Relaxed structures from a DFT study of these cases:
- bulk wurtzite AlN; stress-free
- bulk rock-salt TiN; stress-free
- a shorted capacitor of wurtzite AlN (0001) between TiN(110) electrodes; 8 cation planes thick, rock-salt TiN strained to fit the film, abrupt single-domain model

They can include metastable forms, forms that only their symmetry keeps from distorting, and reference structures, such as a clean host or a free molecule. Many lattices were held, and may come from another functional. Learned potentials proposed many of the starting structures, and made any amorphous part.

A periodic stack of film and electrode (80 Al, 116 N and 36 Ti atoms), relaxed in r2SCAN+rVV10 with its third lattice vector free:
232
Lattice="0 5.3705 0 -15.5034 0 0 -1.2405 -1.7022 29.1861" pbc="T T T"
Al -13.91 2.607 0.036
Al -12.372 5.36 0.047
Al -3.016 0.016 0.12
Al -7.685 2.771 0.118
N -15.538 -0.047 1.774
N -6.159 0.009 1.836
N -10.845 2.665 1.827
N -12.317 -0.031 1.923
N -9.26 0.019 1.878
N -13.921 2.703 1.911
N -4.649 2.683 1.869
N -1.472 2.658 1.879
N -3.05 0.056 1.973
N -7.676 2.709 1.974
Al -13.944 0.856 2.319
Al -7.704 0.896 2.45
Al -9.289 3.581 2.406
Al -3.061 3.575 2.369
Al -10.803 0.903 2.462
Al -4.631 0.92 2.464
Al -1.481 0.894 2.487
Al -15.469 3.588 2.457
Al -12.355 3.557 2.469
Al -6.138 3.611 2.488
N -13.927 0.877 4.287
N -9.277 3.58 4.335
N -3.059 3.575 4.317
N -10.809 0.9 4.361
N -7.709 0.89 4.356
N -4.623 0.903 4.366
N -1.494 0.899 4.377
N -15.467 3.585 4.355
N -12.36 3.565 4.363
N -6.152 3.601 4.381
Al -15.451 -0.001 4.926
Al -12.375 -0.002 4.888
Al -9.264 -0.005 4.917
Al -6.163 0.013 4.947
Al -3.06 -0.005 4.894
Al -13.919 2.661 4.889
Al -10.811 2.684 4.933
Al -7.717 2.691 4.901
Al -4.6 2.695 4.923
Al -1.515 2.694 4.919
N -15.457 -0.002 6.83
N -12.368 -0.003 6.809
N -9.262 -0.003 6.825
N -6.164 0.007 6.848
N -3.06 -0.001 6.812
N -13.915 2.672 6.807
N -10.811 2.682 6.836
N -7.715 2.687 6.818
N -4.607 2.692 6.83
N -1.514 2.689 6.828
Al -13.909 0.893 7.393
Al -10.817 0.887 7.385
Al -7.72 0.9 7.395
Al -4.603 0.9 7.388
Al -1.51 0.893 7.38
Al -15.458 3.574 7.381
Al -12.371 3.577 7.379
Al -9.262 3.58 7.392
Al -6.164 3.579 7.389
Al -3.06 3.588 7.395
N -13.91 0.893 9.303
N -10.815 0.885 9.298
N -7.722 0.898 9.307
N -4.606 0.901 9.295
N -1.51 0.894 9.292
N -15.457 3.577 9.29
N -12.369 3.575 9.294
N -9.263 3.579 9.3
N -6.166 3.578 9.302
N -3.062 3.589 9.306
Al -6.16 0.005 9.846
Al -15.463 -0.004 9.856
Al -12.363 -0.009 9.869
Al -9.268 -0.007 9.876
Al -3.06 0.011 9.872
Al -13.915 2.682 9.873
Al -10.815 2.679 9.852
Al -7.718 2.688 9.873
Al -4.612 2.688 9.867
Al -1.505 2.687 9.851
N -6.156 0.012 11.746
N -15.465 -0.005 11.765
N -12.36 -0.014 11.78
N -9.269 -0.013 11.796
N -3.059 0.021 11.788
N -13.917 2.68 11.791
N -10.811 2.675 11.757
N -7.721 2.689 11.787
N -4.612 2.692 11.78
N -1.504 2.693 11.752
Al -13.915 0.878 12.339
Al -10.821 0.9 12.346
Al -7.704 0.886 12.326
Al -1.493 0.914 12.334
Al -15.473 3.583 12.349
Al -12.35 3.561 12.341
Al -6.166 3.603 12.32
Al -3.047 3.589 12.317
Al -4.624 0.901 12.351
Al -9.282 3.563 12.362
N -13.904 0.862 14.242
N -7.7 0.878 14.219
N -1.472 0.935 14.243
N -12.336 3.536 14.246
N -6.169 3.62 14.211
N -3.04 3.605 14.208
N -10.827 0.902 14.256
N -4.631 0.91 14.288
N -9.289 3.549 14.305
N -15.483 3.586 14.27
Al -15.456 0.006 14.844
Al -12.352 -0.05 14.806
Al -9.267 0.013 14.773
Al -3.02 0.028 14.761
Al -13.912 2.668 14.772
Al -7.678 2.665 14.764
Al -4.608 2.749 14.751
Al -6.19 -0.001 14.882
Al -10.832 2.649 14.917
Al -1.54 2.706 14.865
N -9.253 0.03 16.628
N -2.973 0.089 16.618
N -7.614 2.648 16.623
N -13.937 2.653 16.629
N -4.591 2.81 16.615
N -12.334 -0.124 16.673
N -15.432 -0.002 16.792
N -1.599 2.739 16.842
N -6.185 0.011 16.897
Al -4.523 0.996 17.089
Al -13.815 0.894 17.222
N -10.803 2.605 17.159
Al -15.465 3.529 17.228
Al -9.054 3.646 17.169
Al -3.176 3.777 17.343
Al -10.797 0.624 17.45
Al -7.828 0.976 17.386
Al -6.12 3.49 17.386
Al -1.481 0.924 17.451
Al -12.517 3.551 17.526
N -3.227 -0.682 19.284
N -11.026 -0.28 19.251
N -8.32 1.18 19.268
N -16.276 1.25 19.271
N -5.894 3.102 19.291
N -13.387 3.221 19.284
Ti -14.95 -0.345 19.387
Ti -1.79 3.018 19.455
Ti -9.925 3.286 19.494
Ti -7.2 -0.596 19.568
Ti -12.398 1.387 19.591
Ti -4.575 1.404 19.63
Ti -1.997 0.302 20.718
Ti -7.169 2.134 20.712
Ti -4.52 4.044 20.743
N -5.851 0.392 20.764
N -13.636 0.459 20.8
Ti -9.731 0.474 20.78
N -3.193 2.204 20.796
Ti -14.885 2.26 20.766
N -11.016 2.276 20.818
N -16.151 4.01 20.767
N -8.515 3.969 20.775
Ti -12.368 4.093 20.779
Ti -7.153 -0.499 22.189
N -3.247 -0.485 22.239
Ti -14.899 -0.44 22.209
N -16.164 1.323 22.242
N -8.443 1.313 22.241
Ti -1.96 3.059 22.231
N -11.025 -0.418 22.27
Ti -4.571 1.327 22.271
Ti -12.3 1.383 22.253
Ti -9.7 3.097 22.259
N -5.844 3.1 22.262
N -13.625 3.156 22.254
N -5.832 0.426 23.644
Ti -7.146 2.18 23.634
N -16.174 -1.371 23.674
Ti -12.332 -1.307 23.677
Ti -4.528 -1.311 23.743
Ti -1.977 0.392 23.694
N -13.611 0.459 23.663
Ti -14.879 2.23 23.733
N -11.01 2.222 23.699
N -3.256 2.225 23.691
N -8.431 3.986 23.661
Ti -9.713 0.416 23.78
Ti -7.123 -0.488 25.1
N -3.27 -0.458 25.235
N -16.14 1.32 25.239
Ti -9.787 3.012 25.247
Ti -14.91 -0.458 25.285
N -10.971 -0.417 25.293
N -8.45 1.255 25.27
Ti -12.335 1.448 25.259
Ti -4.44 1.459 25.254
Ti -1.931 3.041 25.256
N -13.648 3.14 25.261
N -5.784 3.174 25.302
N -8.336 -1.49 26.365
N -16.226 -1.348 26.403
N -13.605 0.441 26.354
N -5.837 0.526 26.368
N -3.096 2.033 26.384
N -11.198 2.48 26.385
Ti -7.162 2.168 26.518
Ti -12.313 -1.22 26.568
Ti -1.936 0.354 26.67
Ti -4.756 -0.973 26.754
Ti -9.442 0.031 26.776
Ti -14.845 2.204 26.783
N -2.835 -0.706 28.357
N -16.627 1.74 28.376
N -12.044 -0.842 28.497
N -13.697 1.927 28.528
N -7.398 1.918 28.505
N -5.757 -0.843 28.589
N -8.993 -0.674 28.661
N -10.457 1.832 28.743
N -15.138 -0.861 28.849
N -4.292 1.953 28.859
Al -16.725 3.626 28.941
Al -7.396 -1.63 29.096
Al -12.072 1.004 29.06
Al -5.813 1.003 29.114
Al -2.766 1.038 29.178
Al -10.484 3.635 29.154
